Relaxed structures from a DFT study of O2 adsorbed on amorphous SiO2 with 4.1 OH per nm²

They can include metastable forms and reference structures, such as a clean host or a free molecule. Learned potentials proposed many of the starting structures, and made any amorphous part.

A slab (H12O62Si29, net moment 2 μB), relaxed in r2SCAN+rVV10 with the first 34 atoms held:
103
Lattice="12.0481 0 0 -0.1842 12.0409 0 0 0 28" pbc="T T F"
H 6.495 8.504 5
H 1.397 2.37 5.221
H 5.891 4.253 5.189
H 11.44 11.547 5.236
O 0.269 11.591 5.618
O 0.771 2.226 5.933
O 8.161 3.645 6.092
H 10.633 4.226 6.212
Si 6.606 3.958 6.436
Si 6.571 8.685 6.449
Si 0.771 0.764 6.654
O 7.192 10.182 6.744
H 2.94 4.14 6.884
Si 9.444 3.98 7.027
O 5.941 2.668 7.147
O 7.549 7.546 7.092
O 5.076 8.57 7.086
O 2.237 0.405 7.21
O 6.488 5.182 7.481
O 9.145 0.083 7.704
O 11.695 0.874 7.784
O 9.067 5.368 7.81
O 3.884 10.753 7.875
O 9.703 2.679 7.951
Si 7.654 6.183 7.968
Si 7.948 10.878 8
Si 3.326 0.06 8.346
Si 10.2 1.178 8.301
Si 4.285 9.267 8.312
O 8.806 9.659 8.647
O 2.967 8.441 8.835
O 6.863 11.426 9.101
O 5.329 9.28 9.562
O 2.308 11.819 9.685
Si 3.019 4.296 8.329
O 3.018 5.893 8.454
O 4.471 1.164 8.66
Si 5.368 2.514 8.67
O 4.388 3.747 8.984
O 1.812 3.6 9.161
O 7.321 6.418 9.536
Si 2.853 7.019 9.568
O 6.528 2.621 9.815
O 10.352 1.092 9.902
Si 9.196 9.471 10.215
O 1.409 6.778 10.272
O 11.731 3.273 10.547
O 10.683 9.992 10.499
O 4.134 7.031 10.574
Si 1.298 3.308 10.671
O 9 7.958 10.714
Si 7.107 11.49 10.705
O 9.044 3.18 10.769
Si 10.452 2.362 10.912
Si 4.96 8.402 10.911
O 7.967 0.859 11.035
Si 7.613 2.433 11.012
Si 7.654 7.081 10.966
Si 2.011 0.28 11.142
O 8.179 10.36 11.103
O 1.949 1.913 11.219
O 0.334 11.781 11.37
O 6.405 7.995 11.49
O 1.68 4.568 11.657
Si 1.174 6.12 11.739
O 5.863 11.321 11.725
O 3.964 9.255 11.848
Si 11.43 10.569 11.809
O 4.811 4.462 11.979
O 7.938 6.048 12.17
O 11.707 6.148 12.338
O 2.763 11.619 12.269
O 10.722 1.829 12.404
O 0.234 9.309 12.358
O 7.156 2.753 12.53
O 1.964 7.166 12.714
O 10.374 11.214 12.884
O 4.929 5.092 13.001
Si 3.37 10.274 12.957
Si 1.174 8.448 13.365
Si 5.953 11.276 13.377
Si 10.312 0.694 13.471
H 8.013 10.409 13.487
Si 8.228 6.459 13.731
O 8.756 0.919 13.82
Si 11.19 6.605 13.83
O 9.697 7.182 13.759
O 6.233 0.726 13.948
Si 7.398 1.842 13.881
O 2.282 9.493 13.884
O 7.133 10.258 13.854
O 4.573 10.674 13.937
H 7.022 8.34 14.13
O 7.103 7.403 14.365
O 0.148 7.753 14.418
O 8.335 5.11 14.634
O 11.276 0.951 14.746
O 11.107 5.311 14.823
H 11.841 4.698 14.902
H 9.241 4.925 14.931
H 7.536 3.694 15.073
O 7.327 2.746 15.191
H 11.201 0.382 15.513

A slab (H12O62Si29, net moment 2 μB), relaxed in r2SCAN+rVV10 with the first 34 atoms held:
103
Lattice="12.0481 0 0 -0.1842 12.0409 0 0 0 28" pbc="T T F"
H 6.495 8.504 5
H 1.397 2.37 5.221
H 5.891 4.253 5.189
H 11.44 11.547 5.236
O 0.269 11.591 5.618
O 0.771 2.226 5.933
O 8.161 3.645 6.092
H 10.633 4.226 6.212
Si 6.606 3.958 6.436
Si 6.571 8.685 6.449
Si 0.771 0.764 6.654
O 7.192 10.182 6.744
H 2.94 4.14 6.884
Si 9.444 3.98 7.027
O 5.941 2.668 7.147
O 7.549 7.546 7.092
O 5.076 8.57 7.086
O 2.237 0.405 7.21
O 6.488 5.182 7.481
O 9.145 0.083 7.704
O 11.695 0.874 7.784
O 9.067 5.368 7.81
O 3.884 10.753 7.875
O 9.703 2.679 7.951
Si 7.654 6.183 7.968
Si 7.948 10.878 8
Si 3.326 0.06 8.346
Si 10.2 1.178 8.301
Si 4.285 9.267 8.312
O 8.806 9.659 8.647
O 2.967 8.441 8.835
O 6.863 11.426 9.101
O 5.329 9.28 9.562
O 2.308 11.819 9.685
Si 3.017 4.295 8.329
O 3.015 5.892 8.455
O 4.471 1.165 8.66
Si 5.367 2.515 8.669
O 4.385 3.747 8.987
O 1.809 3.596 9.158
O 7.322 6.419 9.537
Si 2.854 7.019 9.569
O 6.529 2.624 9.81
O 10.354 1.097 9.902
Si 9.198 9.471 10.214
O 1.409 6.78 10.274
O 10.687 9.989 10.492
O 11.73 3.279 10.551
O 4.136 7.027 10.575
Si 1.298 3.309 10.67
O 9.001 7.958 10.715
Si 7.11 11.49 10.705
O 9.043 3.183 10.773
Si 10.452 2.366 10.914
Si 4.96 8.401 10.91
O 7.966 0.863 11.031
Si 7.61 2.435 11.009
Si 7.655 7.083 10.966
Si 2.012 0.28 11.142
O 8.183 10.362 11.102
O 1.948 1.913 11.218
O 0.337 11.778 11.37
O 6.406 7.998 11.49
O 1.692 4.569 11.651
Si 1.181 6.119 11.741
O 5.868 11.321 11.728
O 3.963 9.255 11.846
Si 11.427 10.569 11.804
O 7.938 6.053 12.173
O 11.716 6.137 12.344
O 2.766 11.621 12.268
O 10.723 1.836 12.408
O 0.225 9.309 12.364
O 7.137 2.757 12.522
O 1.964 7.171 12.714
O 10.363 11.22 12.864
Si 3.37 10.275 12.956
Si 1.173 8.451 13.367
Si 5.953 11.279 13.38
Si 10.304 0.693 13.464
H 8.026 10.443 13.545
Si 8.235 6.466 13.731
O 8.745 0.922 13.802
Si 11.197 6.6 13.833
O 9.706 7.183 13.755
O 6.225 0.731 13.95
Si 7.389 1.848 13.873
O 2.281 9.497 13.882
O 7.134 10.266 13.867
O 4.575 10.671 13.936
H 7.031 8.352 14.12
O 7.118 7.418 14.368
O 0.152 7.751 14.423
O 8.338 5.119 14.638
O 11.258 0.931 14.75
O 11.108 5.312 14.831
H 11.836 4.692 14.908
H 9.244 4.934 14.936
H 7.542 3.698 15.066
O 7.33 2.751 15.184
H 11.204 0.314 15.482
O 9.851 9.931 15.555
O 9.385 9.091 16.283

A slab (H12O62Si29, net moment 2 μB), relaxed in r2SCAN+rVV10 with the first 34 atoms held:
103
Lattice="12.0481 0 0 -0.1842 12.0409 0 0 0 28" pbc="T T F"
H 6.495 8.504 5
H 1.397 2.37 5.221
H 5.891 4.253 5.189
H 11.44 11.547 5.236
O 0.269 11.591 5.618
O 0.771 2.226 5.933
O 8.161 3.645 6.092
H 10.633 4.226 6.212
Si 6.606 3.958 6.436
Si 6.571 8.685 6.449
Si 0.771 0.764 6.654
O 7.192 10.182 6.744
H 2.94 4.14 6.884
Si 9.444 3.98 7.027
O 5.941 2.668 7.147
O 7.549 7.546 7.092
O 5.076 8.57 7.086
O 2.237 0.405 7.21
O 6.488 5.182 7.481
O 9.145 0.083 7.704
O 11.695 0.874 7.784
O 9.067 5.368 7.81
O 3.884 10.753 7.875
O 9.703 2.679 7.951
Si 7.654 6.183 7.968
Si 7.948 10.878 8
Si 3.326 0.06 8.346
Si 10.2 1.178 8.301
Si 4.285 9.267 8.312
O 8.806 9.659 8.647
O 2.967 8.441 8.835
O 6.863 11.426 9.101
O 5.329 9.28 9.562
O 2.308 11.819 9.685
Si 3.018 4.297 8.328
O 3.018 5.893 8.455
O 4.471 1.164 8.66
Si 5.367 2.514 8.669
O 4.385 3.746 8.988
O 1.807 3.599 9.153
O 7.322 6.419 9.536
Si 2.854 7.019 9.569
O 6.53 2.624 9.808
O 10.353 1.097 9.902
Si 9.195 9.473 10.216
O 1.41 6.778 10.274
O 11.729 3.28 10.548
O 10.681 9.997 10.502
O 4.135 7.028 10.576
Si 1.298 3.31 10.665
O 9 7.96 10.715
Si 7.106 11.492 10.704
O 9.043 3.181 10.778
Si 10.453 2.365 10.914
Si 4.96 8.402 10.911
O 7.966 0.863 11.032
Si 7.609 2.436 11.01
Si 7.654 7.083 10.966
Si 2.01 0.28 11.141
O 8.178 10.362 11.104
O 1.947 1.914 11.209
O 0.334 11.781 11.374
O 6.407 7.999 11.49
O 1.692 4.567 11.649
Si 1.18 6.118 11.742
O 5.863 11.326 11.725
O 3.964 9.258 11.846
Si 11.426 10.572 11.814
O 7.939 6.051 12.17
O 11.716 6.136 12.344
O 2.763 11.624 12.27
O 10.732 1.832 12.405
O 0.226 9.31 12.364
O 7.13 2.759 12.52
O 1.965 7.17 12.712
O 10.37 11.222 12.885
Si 3.369 10.276 12.956
Si 1.172 8.449 13.367
Si 5.951 11.28 13.377
Si 10.304 0.702 13.471
H 8.009 10.407 13.473
Si 8.236 6.461 13.73
O 8.745 0.936 13.803
Si 11.194 6.598 13.834
O 9.704 7.185 13.753
Si 7.384 1.853 13.874
O 2.28 9.496 13.882
O 7.134 10.265 13.854
O 4.572 10.675 13.937
O 6.225 0.73 13.95
H 7.027 8.339 14.132
O 1.911 2.519 14.218
O 7.111 7.403 14.367
O 0.151 7.748 14.421
O 8.347 5.11 14.63
O 11.253 0.958 14.758
O 1.584 3.545 14.758
O 11.104 5.309 14.827
H 11.825 4.674 14.875
H 9.256 4.929 14.924
H 7.543 3.701 15.068
O 7.316 2.757 15.183
H 11.136 0.418 15.54

A slab (H12O62Si29), relaxed in r2SCAN+rVV10 with the first 34 atoms held:
103
Lattice="12.0481 0 0 -0.1842 12.0409 0 0 0 28" pbc="T T F"
H 6.495 8.504 5
H 1.397 2.37 5.221
H 5.891 4.253 5.189
H 11.44 11.547 5.236
O 0.269 11.591 5.618
O 0.771 2.226 5.933
O 8.161 3.645 6.092
H 10.633 4.226 6.212
Si 6.606 3.958 6.436
Si 6.571 8.685 6.449
Si 0.771 0.764 6.654
O 7.192 10.182 6.744
H 2.94 4.14 6.884
Si 9.444 3.98 7.027
O 5.941 2.668 7.147
O 7.549 7.546 7.092
O 5.076 8.57 7.086
O 2.237 0.405 7.21
O 6.488 5.182 7.481
O 9.145 0.083 7.704
O 11.695 0.874 7.784
O 9.067 5.368 7.81
O 3.884 10.753 7.875
O 9.703 2.679 7.951
Si 7.654 6.183 7.968
Si 7.948 10.878 8
Si 3.326 0.06 8.346
Si 10.2 1.178 8.301
Si 4.285 9.267 8.312
O 8.806 9.659 8.647
O 2.967 8.441 8.835
O 6.863 11.426 9.101
O 5.329 9.28 9.562
O 2.308 11.819 9.685
Si 3.021 4.296 8.328
O 3.02 5.892 8.451
O 4.47 1.165 8.659
Si 5.367 2.513 8.668
O 4.389 3.748 8.988
O 1.813 3.594 9.154
O 7.324 6.419 9.537
Si 2.855 7.017 9.567
O 6.53 2.614 9.806
O 10.349 1.098 9.902
Si 9.194 9.473 10.217
O 1.409 6.775 10.267
O 11.729 3.287 10.535
O 10.677 10.002 10.513
O 4.137 7.026 10.573
Si 1.298 3.31 10.665
O 9.001 7.96 10.715
Si 7.105 11.492 10.705
O 9.036 3.185 10.767
Si 10.449 2.378 10.898
Si 4.962 8.399 10.911
O 7.963 0.861 11.05
Si 7.605 2.436 11.012
Si 7.658 7.079 10.968
Si 2.01 0.277 11.143
O 8.178 10.364 11.104
O 1.939 1.911 11.216
O 0.333 11.779 11.38
O 6.408 7.994 11.491
O 1.69 4.566 11.648
Si 1.179 6.118 11.736
O 5.86 11.314 11.72
O 3.965 9.252 11.848
Si 11.424 10.574 11.825
O 7.948 6.046 12.169
O 11.713 6.13 12.335
O 2.763 11.616 12.268
O 10.728 1.843 12.389
O 0.212 9.313 12.386
O 7.121 2.773 12.516
O 1.96 7.174 12.704
O 10.364 11.236 12.897
Si 3.37 10.27 12.958
Si 10.285 0.716 13.446
Si 1.168 8.445 13.376
Si 5.955 11.27 13.373
H 8.017 10.388 13.485
Si 8.247 6.439 13.734
O 8.764 1.022 13.843
Si 11.2 6.58 13.832
O 9.711 7.17 13.766
O 6.242 0.722 13.934
Si 7.36 1.882 13.882
O 2.282 9.49 13.883
O 7.136 10.255 13.853
O 4.575 10.672 13.935
H 7.029 8.308 14.147
O 7.116 7.372 14.377
O 0.154 7.73 14.425
O 8.361 5.079 14.619
H 11.73 4.539 14.71
O 11.3 0.794 14.762
O 11.128 5.28 14.813
H 9.266 4.894 14.925
H 7.499 3.708 15.1
O 11.307 2.196 15.196
O 7.199 2.782 15.184
O 10.302 2.363 16.167
H 10.74 2.042 16.973

A slab (H12O62Si29, net moment 2 μB), relaxed in r2SCAN+rVV10 with the first 34 atoms held:
103
Lattice="12.0481 0 0 -0.1842 12.0409 0 0 0 28" pbc="T T F"
H 6.5 8.5 5
H 1.4 2.37 5.22
H 5.89 4.25 5.19
H 11.44 11.55 5.24
O 0.27 11.59 5.62
O 0.77 2.23 5.93
O 8.16 3.64 6.09
H 10.63 4.23 6.21
Si 6.61 3.96 6.44
Si 6.57 8.68 6.45
Si 0.77 0.76 6.65
O 7.19 10.18 6.74
H 2.94 4.14 6.88
Si 9.44 3.98 7.03
O 7.55 7.55 7.09
O 5.08 8.57 7.09
O 2.24 0.4 7.21
O 5.94 2.67 7.15
O 6.49 5.18 7.48
O 9.14 0.08 7.7
O 11.7 0.87 7.78
O 9.07 5.37 7.81
O 3.88 10.75 7.88
O 9.7 2.68 7.95
Si 7.65 6.18 7.97
Si 7.95 10.88 8
Si 10.2 1.18 8.3
Si 4.28 9.27 8.31
Si 3.33 0.06 8.35
O 8.81 9.66 8.65
O 2.97 8.44 8.84
O 6.86 11.43 9.1
O 5.33 9.28 9.56
O 2.31 11.82 9.68
Si 3.018 4.295 8.325
O 3.023 5.892 8.449
O 4.477 1.161 8.664
Si 5.368 2.514 8.672
O 4.384 3.745 8.989
O 1.808 3.599 9.154
O 7.32 6.417 9.538
Si 2.857 7.014 9.566
O 6.531 2.627 9.812
O 10.354 1.097 9.9
Si 9.195 9.473 10.218
O 1.41 6.772 10.265
O 11.732 3.279 10.548
O 10.681 9.996 10.504
O 4.137 7.024 10.575
Si 1.3 3.309 10.666
O 8.999 7.959 10.716
Si 7.105 11.493 10.703
O 9.045 3.182 10.775
Si 10.454 2.366 10.912
Si 4.961 8.4 10.907
O 7.968 0.863 11.033
Si 7.611 2.436 11.011
Si 7.654 7.082 10.967
Si 2.013 0.279 11.139
O 8.177 10.362 11.104
O 1.949 1.912 11.212
O 0.338 11.779 11.371
O 6.406 7.997 11.49
O 1.695 4.567 11.649
Si 1.182 6.117 11.735
O 5.863 11.327 11.725
O 3.966 9.254 11.845
Si 11.428 10.572 11.814
O 7.94 6.05 12.172
O 11.719 6.134 12.342
O 2.769 11.621 12.264
O 10.729 1.831 12.403
O 0.226 9.309 12.365
O 7.136 2.758 12.523
O 1.966 7.175 12.699
O 10.372 11.222 12.886
Si 3.373 10.274 12.953
Si 1.176 8.45 13.363
Si 5.953 11.278 13.377
Si 10.307 0.701 13.471
H 8.013 10.411 13.474
Si 8.244 6.461 13.73
O 8.749 0.933 13.808
Si 11.204 6.597 13.832
O 9.714 7.177 13.753
Si 7.388 1.85 13.876
O 2.282 9.498 13.879
O 7.138 10.264 13.852
O 4.576 10.671 13.936
O 6.229 0.728 13.951
H 7.04 8.347 14.128
O 7.129 7.412 14.37
O 0.16 7.746 14.42
O 8.348 5.111 14.632
O 11.262 0.96 14.753
O 11.117 5.309 14.831
H 11.859 4.708 14.933
H 9.253 4.925 14.932
O 4.197 7.087 14.931
H 7.541 3.699 15.069
O 7.319 2.754 15.186
H 11.171 0.401 15.526
O 3.166 6.868 15.518
